Relaxed structures: Pnnm Pd2B(101) on P6322 BaAl2O4(10-10)

3 cells of Pd2B(101) on 2 of BaAl2O4(10-10), with [010] along [1-210]; the film is strained by +4.6% and +1.0% in the plane and −3.2% along its normal. The learned potential PET-MAD placed the film on the substrate, for up to three pairs of terminations. DFT then relaxed up to 6 Å on each side of the interface, with the rest of the substrate held and the rest of the film rigid, and the same atoms of each slab alone.

The interface (40 Al, 30 B, 20 Ba, 80 O and 60 Pd atoms), relaxed in r2SCAN+rVV10:
230
Lattice="5.1834 0 0 0 17.7333 0 0 0 48" pbc="T T F"
O 0.01 6.65 6.979
O 0.01 15.516 6.979
O 1.659 0.217 7.128
O 3.529 4.227 7.13
O 1.659 9.083 7.128
O 3.529 13.094 7.13
Al 4.998 5.011 7.291
Al 0.196 8.29 7.294
Al 4.998 13.877 7.291
Al 0.196 17.156 7.294
O 4.262 0.03 8.423
O 0.925 4.395 8.422
O 4.262 8.896 8.423
O 0.925 13.262 8.422
Al 2.592 0.54 8.549
Al 2.598 3.892 8.55
Al 2.592 9.407 8.549
Al 2.598 12.759 8.55
O 2.599 2.216 9.025
O 2.599 11.083 9.025
Ba 0.003 2.218 10.042
O 3.361 4.617 9.983
O 1.825 8.683 9.981
Ba 0.003 11.084 10.042
O 3.361 13.484 9.983
O 1.825 17.55 9.981
Ba 5.183 6.651 10.255
Ba 5.183 15.518 10.255
Al 2.599 4.919 11.529
Al 2.585 8.382 11.53
Al 2.599 13.786 11.529
Al 2.585 17.248 11.53
O 4.266 0 11.614
O 0.919 4.433 11.614
O 4.266 8.867 11.614
O 0.919 13.3 11.614
O 2.593 6.651 11.682
O 2.593 15.517 11.682
O 1.68 0 12.944
O 3.503 4.433 12.944
O 1.68 8.867 12.944
O 3.503 13.3 12.944
Al 0 0.477 13.026
O 0 2.217 13.026
Al 0 3.956 13.026
Al 0 9.344 13.026
O 0 11.083 13.026
Al 0 12.822 13.026
O 4.415 0 14.522
Ba 2.592 2.217 14.522
O 0.769 4.433 14.522
Ba 2.592 6.65 14.522
O 4.415 8.867 14.522
Ba 2.592 11.083 14.522
O 0.769 13.3 14.522
Ba 2.592 15.517 14.522
Al 0 4.911 16.018
O 0 6.65 16.018
Al 0 8.389 16.018
Al 0 13.777 16.018
O 0 15.517 16.018
Al 0 17.256 16.018
O 1.68 0 16.101
O 3.503 4.433 16.101
O 1.68 8.867 16.101
O 3.503 13.3 16.101
O 4.272 0 17.432
O 0.911 4.433 17.432
O 4.272 8.867 17.432
O 0.911 13.3 17.432
Al 2.592 0.477 17.515
O 2.592 2.217 17.515
Al 2.592 3.956 17.515
Al 2.592 9.344 17.515
O 2.592 11.083 17.515
Al 2.592 12.822 17.515
O 1.823 0 19.011
Ba 0 2.217 19.011
O 3.361 4.433 19.011
Ba 0 6.65 19.011
O 1.823 8.867 19.011
Ba 0 11.083 19.011
O 3.361 13.3 19.011
Ba 0 15.517 19.011
Al 2.592 4.911 20.507
O 2.592 6.65 20.507
Al 2.592 8.389 20.507
Al 2.592 13.777 20.507
O 2.592 15.517 20.507
Al 2.592 17.256 20.507
O 4.272 0 20.59
O 0.911 4.433 20.59
O 4.272 8.867 20.59
O 0.911 13.3 20.59
O 1.68 0 21.922
O 3.503 4.433 21.922
O 1.68 8.867 21.922
O 3.503 13.3 21.922
Al 0 0.477 22.004
O 0 2.217 22.004
Al 0 3.956 22.004
Al 0 9.344 22.004
O 0 11.083 22.004
Al 0 12.822 22.004
O 4.402 0.009 23.494
Ba 2.586 2.232 23.519
O 0.748 4.456 23.492
Ba 2.58 6.609 23.514
O 4.455 8.848 23.525
Ba 2.595 11.111 23.488
O 0.812 13.295 23.479
Ba 2.629 15.546 23.496
O 0.124 15.561 24.917
Al 5.12 4.837 24.993
Al 0.024 8.351 25.029
O 3.568 13.307 25.036
Al 0.061 13.814 24.968
Al 0.033 17.311 24.982
O 1.652 0.229 25.11
O 3.435 4.353 25.067
O 5.163 6.598 25.052
O 1.717 8.812 25.126
O 0.811 4.208 26.37
O 0.986 13.35 26.385
O 4.254 17.706 26.388
O 4.341 8.913 26.452
Al 2.663 9.377 26.468
O 2.602 11.115 26.509
Al 2.672 12.893 26.499
Al 2.591 0.476 26.598
Al 2.565 3.997 26.581
O 2.719 2.243 26.821
Ba 0.121 2.03 27.91
O 3.084 5.06 27.852
Ba 0.06 6.421 27.911
Ba 5.169 11.3 27.892
O 3.564 13.446 27.873
Ba 5.137 15.564 27.862
O 1.752 17.465 27.923
O 1.901 8.793 27.997
B 2.297 9.003 29.236
Pd 2.478 4.87 30.007
Pd 3.165 13.754 30.019
Pd 2.341 16.881 30.04
Pd 3.364 2.056 30.517
Pd 2.352 10.682 30.451
B 4.111 0.087 30.631
Pd 3.343 8.011 30.641
B 1.558 14.974 30.586
B 1.552 3.115 30.659
B 4.025 12.001 30.741
B 4.086 6.056 30.769
Pd 0.704 1.185 31.238
Pd 0.643 13.052 31.211
Pd 4.943 15.965 31.237
Pd 5.032 4.204 31.266
Pd 0.702 7.037 31.265
Pd 4.966 10.216 31.302
Pd 2.31 14.971 32.504
Pd 3.254 0.123 32.581
Pd 3.132 5.965 32.603
Pd 2.156 3.215 32.683
Pd 3.246 12.107 32.656
Pd 2.055 9.178 32.776
B 3.965 10.098 33.125
B 1.461 1.266 33.186
B 4.058 4.149 33.161
B 1.421 7.24 33.18
B 1.44 13.119 33.161
B 4.081 16.033 33.181
Pd 4.702 8.206 33.713
Pd 4.785 2.285 33.759
Pd 0.563 5.372 33.826
Pd 0.569 11.289 33.816
Pd 4.877 14.197 33.795
Pd 0.671 17.12 33.78
Pd 2.26 1.365 35.103
Pd 3.245 4.321 35.102
Pd 2.26 7.276 35.103
Pd 3.245 10.232 35.102
Pd 2.26 13.187 35.103
Pd 3.245 16.143 35.102
B 4.049 2.43 35.704
B 1.457 5.382 35.706
B 4.049 8.341 35.704
B 1.457 11.294 35.706
B 4.049 14.252 35.704
B 1.457 17.205 35.706
Pd 4.851 0.538 36.306
Pd 0.654 3.493 36.309
Pd 4.851 6.449 36.306
Pd 0.654 9.405 36.309
Pd 4.851 12.36 36.306
Pd 0.654 15.316 36.309
Pd 3.261 2.5 37.624
Pd 2.252 5.452 37.624
Pd 3.261 8.411 37.624
Pd 2.252 11.363 37.624
Pd 3.261 14.322 37.624
Pd 2.252 17.274 37.624
B 4.056 0.634 38.244
B 1.452 3.586 38.244
B 4.056 6.545 38.244
B 1.452 9.497 38.244
B 4.056 12.456 38.244
B 1.452 15.408 38.244
Pd 0.728 1.663 38.76
Pd 4.785 4.622 38.76
Pd 0.728 7.574 38.76
Pd 4.785 10.533 38.76
Pd 0.728 13.486 38.76
Pd 4.785 16.444 38.76
Pd 3.241 0.681 40.176
Pd 2.263 3.639 40.179
Pd 3.241 6.592 40.176
Pd 2.263 9.55 40.179
Pd 3.241 12.503 40.176
Pd 2.263 15.461 40.179
B 1.464 1.775 40.768
B 4.04 4.73 40.765
B 1.464 7.686 40.768
B 4.04 10.641 40.765
B 1.464 13.598 40.768
B 4.04 16.552 40.765
Pd 4.809 2.826 41.052
Pd 0.691 5.786 41.056
Pd 4.809 8.737 41.052
Pd 0.691 11.697 41.056
Pd 4.809 14.648 41.052
Pd 0.691 17.608 41.056

The strained slab of Pnnm Pd2B(101) alone (30 B and 60 Pd atoms), relaxed in r2SCAN+rVV10:
90
Lattice="5.1834 0 0 0 17.7333 0 0 0 24" pbc="T T F"
Pd 3.287 1.997 6.674
Pd 2.23 4.95 6.673
Pd 3.286 7.907 6.671
Pd 2.229 10.862 6.674
Pd 3.286 13.818 6.673
Pd 2.23 16.772 6.671
B 4.051 0.07 6.929
B 1.463 3.024 6.928
B 4.051 5.982 6.928
B 1.462 8.936 6.929
B 4.051 11.892 6.929
B 1.463 14.847 6.928
Pd 0.651 1.161 7.519
Pd 4.866 4.12 7.519
Pd 0.65 7.073 7.519
Pd 4.865 10.029 7.519
Pd 0.65 12.985 7.519
Pd 4.866 15.941 7.519
Pd 3.308 0.192 8.934
Pd 2.203 3.148 8.935
Pd 3.31 6.105 8.934
Pd 2.206 9.058 8.933
Pd 3.311 12.016 8.934
Pd 2.204 14.97 8.934
B 1.452 1.225 9.464
B 4.059 4.181 9.462
B 1.453 7.136 9.464
B 4.06 10.093 9.463
B 1.454 13.047 9.463
B 4.06 16.003 9.463
Pd 4.847 2.322 10.08
Pd 0.664 5.277 10.081
Pd 4.849 8.234 10.081
Pd 0.666 11.188 10.08
Pd 4.849 14.145 10.081
Pd 0.664 17.1 10.081
Pd 2.263 1.336 11.4
Pd 3.248 4.292 11.399
Pd 2.263 7.247 11.4
Pd 3.248 10.203 11.399
Pd 2.263 13.158 11.4
Pd 3.248 16.114 11.399
B 4.052 2.401 12.002
B 1.459 5.354 12.003
B 4.052 8.312 12.002
B 1.459 11.265 12.003
B 4.052 14.223 12.002
B 1.459 17.176 12.003
Pd 4.854 0.509 12.604
Pd 0.657 3.465 12.606
Pd 4.854 6.42 12.604
Pd 0.657 9.376 12.606
Pd 4.854 12.331 12.604
Pd 0.657 15.287 12.606
Pd 3.263 2.471 13.922
Pd 2.255 5.423 13.921
Pd 3.263 8.383 13.922
Pd 2.255 11.334 13.921
Pd 3.263 14.294 13.922
Pd 2.255 17.245 13.921
B 4.058 0.605 14.541
B 1.455 3.557 14.541
B 4.058 6.516 14.541
B 1.455 9.469 14.541
B 4.058 12.428 14.541
B 1.455 15.38 14.541
Pd 0.731 1.635 15.058
Pd 4.788 4.593 15.057
Pd 0.731 7.546 15.058
Pd 4.788 10.504 15.057
Pd 0.731 13.457 15.058
Pd 4.788 16.415 15.057
Pd 3.243 0.652 16.473
Pd 2.266 3.611 16.477
Pd 3.243 6.563 16.473
Pd 2.266 9.522 16.477
Pd 3.243 12.474 16.473
Pd 2.266 15.433 16.477
B 1.467 1.746 17.066
B 4.043 4.702 17.063
B 1.467 7.658 17.066
B 4.043 10.613 17.063
B 1.467 13.569 17.066
B 4.043 16.524 17.063
Pd 4.812 2.797 17.349
Pd 4.812 8.708 17.349
Pd 4.812 14.619 17.349
Pd 0.694 5.757 17.353
Pd 0.694 11.668 17.353
Pd 0.694 17.579 17.353

The interface (40 Al, 30 B, 20 Ba, 80 O and 60 Pd atoms), relaxed in r2SCAN+rVV10:
230
Lattice="5.1834 0 0 0 17.7333 0 0 0 48" pbc="T T F"
O 4.153 0.147 7.321
O 1.029 4.288 7.315
O 4.153 9.014 7.321
O 1.029 13.155 7.315
Ba 2.593 2.218 7.431
Ba 2.593 11.085 7.431
Ba 2.594 6.656 7.553
Ba 2.594 15.523 7.553
O 0 6.649 8.581
O 0 15.515 8.581
Al 0.137 4.872 8.67
Al 5.048 8.427 8.673
Al 0.137 13.738 8.67
Al 5.048 17.294 8.673
O 1.555 0.036 8.872
O 3.63 4.395 8.868
O 1.555 8.903 8.872
O 3.63 13.262 8.868
O 2.595 2.217 10.241
O 1.014 4.578 10.188
O 4.169 8.718 10.189
O 2.595 11.083 10.241
O 1.014 13.444 10.188
O 4.169 17.584 10.189
Al 2.537 0.462 10.268
Al 2.648 3.971 10.266
Al 2.537 9.329 10.268
Al 2.648 12.838 10.266
Ba 0 6.651 11.72
Ba 0 15.517 11.72
O 1.783 0.033 11.783
Ba 0 2.219 11.768
O 3.397 4.4 11.783
O 1.783 8.9 11.783
Ba 0 11.086 11.768
O 3.397 13.267 11.783
O 4.272 0 13.333
O 0.911 4.433 13.333
Al 2.592 4.911 13.251
O 2.592 6.65 13.251
Al 2.592 8.389 13.251
O 4.272 8.867 13.333
O 0.911 13.3 13.333
Al 2.592 13.777 13.251
O 2.592 15.517 13.251
Al 2.592 17.256 13.251
O 1.68 0 14.665
Al 0 0.477 14.748
O 0 2.217 14.748
Al 0 3.956 14.748
O 3.503 4.433 14.665
O 1.68 8.867 14.665
Al 0 9.344 14.748
O 0 11.083 14.748
Al 0 12.822 14.748
O 3.503 13.3 14.665
O 4.415 0 16.244
Ba 2.592 2.217 16.244
O 0.769 4.433 16.244
Ba 2.592 6.65 16.244
O 4.415 8.867 16.244
Ba 2.592 11.083 16.244
O 0.769 13.3 16.244
Ba 2.592 15.517 16.244
Al 0 4.911 17.74
O 0 6.65 17.74
Al 0 8.389 17.74
Al 0 13.777 17.74
O 0 15.517 17.74
Al 0 17.256 17.74
O 1.68 0 17.823
O 3.503 4.433 17.823
O 1.68 8.867 17.823
O 3.503 13.3 17.823
O 4.272 0 19.154
Al 2.592 0.477 19.236
O 2.592 2.217 19.236
Al 2.592 3.956 19.236
O 0.911 4.433 19.154
O 4.272 8.867 19.154
Al 2.592 9.344 19.236
O 2.592 11.083 19.236
Al 2.592 12.822 19.236
O 0.911 13.3 19.154
O 1.823 0 20.733
Ba 0 2.217 20.733
O 3.361 4.433 20.733
Ba 0 6.65 20.733
O 1.823 8.867 20.733
Ba 0 11.083 20.733
O 3.361 13.3 20.733
Ba 0 15.517 20.733
Al 2.592 4.911 22.229
O 2.592 6.65 22.229
Al 2.592 8.389 22.229
Al 2.592 13.777 22.229
O 2.592 15.517 22.229
Al 2.592 17.256 22.229
O 4.272 0 22.311
O 0.911 4.433 22.311
O 4.272 8.867 22.311
O 0.911 13.3 22.311
O 1.668 17.722 23.647
Al 5.172 0.48 23.731
O 0.008 2.219 23.69
Al 5.181 3.952 23.719
O 3.497 4.426 23.65
O 1.658 8.84 23.653
Al 5.169 9.357 23.734
O 0.012 11.09 23.672
Al 0.018 12.83 23.73
O 3.516 13.302 23.652
Ba 2.6 11.095 25.131
O 4.375 0.065 25.23
Ba 2.58 2.189 25.189
O 0.802 4.447 25.19
Ba 2.455 6.596 25.163
O 0.876 13.288 25.179
Ba 2.524 15.516 25.199
O 4.367 8.973 25.253
O 4.838 15.414 26.45
O 4.695 6.574 26.481
Al 0.003 4.916 26.681
Al 5.005 8.245 26.69
Al 0.176 13.777 26.721
Al 5.046 17.12 26.702
O 3.752 3.994 26.93
O 1.515 8.496 26.938
O 1.562 17.475 26.884
O 4.075 12.703 27.123
O 2.052 11.029 27.778
O 1.575 13.858 27.802
O 1.25 4.881 27.909
O 2.123 2.174 28.049
O 4.108 17.709 28.074
Al 2.437 0.454 28.188
Al 2.623 3.847 28.218
O 4.031 8.904 28.156
Al 2.2 9.379 28.248
Al 2.725 12.59 28.162
B 4.485 8.954 29.457
Pd 0.146 5.204 29.813
Pd 1.033 14.128 29.918
Pd 5.149 17.056 29.882
Pd 0.178 10.963 30.007
Pd 1.02 2.303 30.067
B 4.439 3.364 30.287
Pd 1.118 8.278 30.257
B 4.461 15.123 30.289
B 1.771 0.301 30.371
B 1.868 6.326 30.362
B 1.855 12.22 30.407
Pd 3.674 7.393 30.814
Pd 3.584 1.444 30.926
Pd 2.778 4.475 30.881
Pd 2.808 10.379 30.895
Pd 3.641 13.216 30.852
Pd 2.642 16.189 30.888
Pd 0.017 15.224 32.25
Pd 1.033 0.404 32.29
Pd 5.129 3.41 32.312
Pd 0.952 6.262 32.269
Pd 1.009 12.254 32.299
Pd 5.053 9.426 32.379
B 4.38 1.502 32.839
B 1.807 4.412 32.812
B 4.394 7.479 32.798
B 1.778 10.3 32.77
B 4.409 13.337 32.831
B 1.846 16.247 32.829
Pd 2.555 2.554 33.416
Pd 3.549 5.6 33.446
Pd 2.512 8.432 33.384
Pd 2.608 14.382 33.43
Pd 3.61 17.348 33.436
Pd 3.519 11.507 33.458
Pd 0.026 1.596 34.751
Pd 1.012 4.552 34.75
Pd 0.026 7.508 34.751
Pd 1.012 10.463 34.75
Pd 0.026 13.419 34.751
Pd 1.012 16.375 34.75
B 1.816 2.662 35.352
B 4.406 5.614 35.354
B 1.816 8.573 35.352
B 4.406 11.525 35.354
B 1.816 14.484 35.352
B 4.406 17.437 35.354
Pd 2.617 0.769 35.954
Pd 3.604 3.725 35.957
Pd 2.617 6.681 35.954
Pd 3.604 9.636 35.957
Pd 2.617 12.592 35.954
Pd 3.604 15.547 35.957
Pd 1.027 2.732 37.272
Pd 0.019 5.684 37.272
Pd 1.027 8.643 37.272
Pd 0.019 11.595 37.272
Pd 1.027 14.554 37.272
Pd 0.019 17.506 37.272
B 1.822 0.866 37.892
B 4.402 3.818 37.892
B 1.822 6.777 37.892
B 4.402 9.729 37.892
B 1.822 12.688 37.892
B 4.402 15.64 37.892
Pd 3.678 1.895 38.408
Pd 2.551 4.854 38.408
Pd 3.678 7.806 38.408
Pd 2.551 10.765 38.408
Pd 3.678 13.717 38.408
Pd 2.551 16.676 38.408
Pd 1.007 0.912 39.824
Pd 0.029 3.871 39.827
Pd 1.007 6.824 39.824
Pd 0.029 9.782 39.827
Pd 1.007 12.735 39.824
Pd 0.029 15.693 39.827
B 4.414 2.007 40.416
B 1.807 4.962 40.413
B 4.414 7.918 40.416
B 1.807 10.873 40.413
B 4.414 13.829 40.416
B 1.807 16.784 40.413
Pd 3.641 0.107 40.704
Pd 2.576 3.058 40.7
Pd 3.641 6.018 40.704
Pd 2.576 8.969 40.7
Pd 3.641 11.929 40.704
Pd 2.576 14.88 40.7
